Computed properties of PtTa2Te6 (C2/m)

PtTa2Te6 was built from PtTa2Se6 (C2/m; itself a constructed crystal) by replacing Se by Te.

How was it computed?
Structure relaxed by r2SCAN+rVV10 in our DFT code. Also run on that structure: the hybrid HSE06 (our DFT code). Relaxed separately: rVV10 (our DFT code).

Computing times, on virtual CPUs of a shared AMD EPYC server
Method | k-points | One run
r2SCAN+rVV10 (our DFT code) | 9×9×9 | 89 s on 4 CPUs
r2SCAN+rVV10 (VASP) | 9×9×9 | not given
rVV10 (our DFT code) | 9×9×9 | 2 min on 2 CPUs
HSE06 (our DFT code) | 9×9×9 | 1.8 min on 16 CPUs
One run is the wall time to compute the 9-atom cell from scratch, at fixed geometry with those k-points, plus any analysis of its bands, orbitals and charges, which differs between methods.

HSE06 tends to make a metal's bands too wide and its moments too large, so a GGA is often nearer to measurement. The density of states is a broadened average over interpolated bands, and can be 20% or more from the value at the Fermi level itself.

Where are the atoms?
data_PtTa2Te6
_symmetry_space_group_name_H-M 'C2/m'
_symmetry_Int_Tables_number 12
_cell_length_a 13.687
_cell_length_b 3.599
_cell_length_c 11.288
_cell_angle_alpha 90
_cell_angle_beta 117.1
_cell_angle_gamma 90
loop_
_atom_site_label
_atom_site_fract_x
_atom_site_fract_y
_atom_site_fract_z
Te1 0.0012 0 0.2338
Te2 0.2147 0 0.1232
Te3 0.3377 0 0.4596
Ta1 0.6743 0 0.2864
Pt1 0 0 0

What does the calculation predict?
Formation energy (eV/atom): r2SCAN+rVV10 gives −0.377, rVV10 gives −0.250
Volume per atom (Å³): r2SCAN+rVV10 gives 27.50, rVV10 gives 28.48
Density of states within 0.4 eV of E_F (states/eV per atom): r2SCAN+rVV10 gives 0.25, HSE06 gives 0.19, rVV10 gives 0.30

It has no band gap in r2SCAN+rVV10, and the states at the Fermi level are mainly Ta d and Te p. It has none in HSE06 either.